Relaxed surfaces of Zr13N8Hg6 (P-3m1)

Miller indices refer to the conventional cell with roughly a = 3.3 Å, c = 46.0 Å. A slab's termination, or an adsorbate's site, needn't be the most stable one. Unless it was free, the lattice is the bulk crystal's, which may come from another functional.

A (0001) slab (6 Hg, 8 N and 13 Zr atoms), relaxed in r2SCAN:
27
Lattice="3.3228 0 0 -1.6614 2.8776 0 0 0 58.6164" pbc="T T F"
Hg 1.661 0.959 7.467
Zr 0 0 9.806
N 0 1.918 11.034
Zr 1.661 0.959 12.243
Hg 0 0 14.644
Zr 0 1.918 17.045
N 1.661 0.959 18.208
Zr 0 0 19.537
N 0 1.918 20.87
Zr 1.661 0.959 22.029
Hg 0 0 24.424
Zr 0 1.918 26.818
N 1.661 0.959 27.976
Zr 0 0 29.308
N 0 1.918 30.64
Zr 1.661 0.959 31.799
Hg 0 0 34.193
Zr 0 1.918 36.587
N 1.661 0.959 37.746
Zr 0 0 39.079
N 0 1.918 40.408
Zr 1.661 0.959 41.571
Hg 0 0 43.972
Zr 0 1.918 46.373
N 1.661 0.959 47.582
Zr 0 0 48.811
Hg 0 1.918 51.15
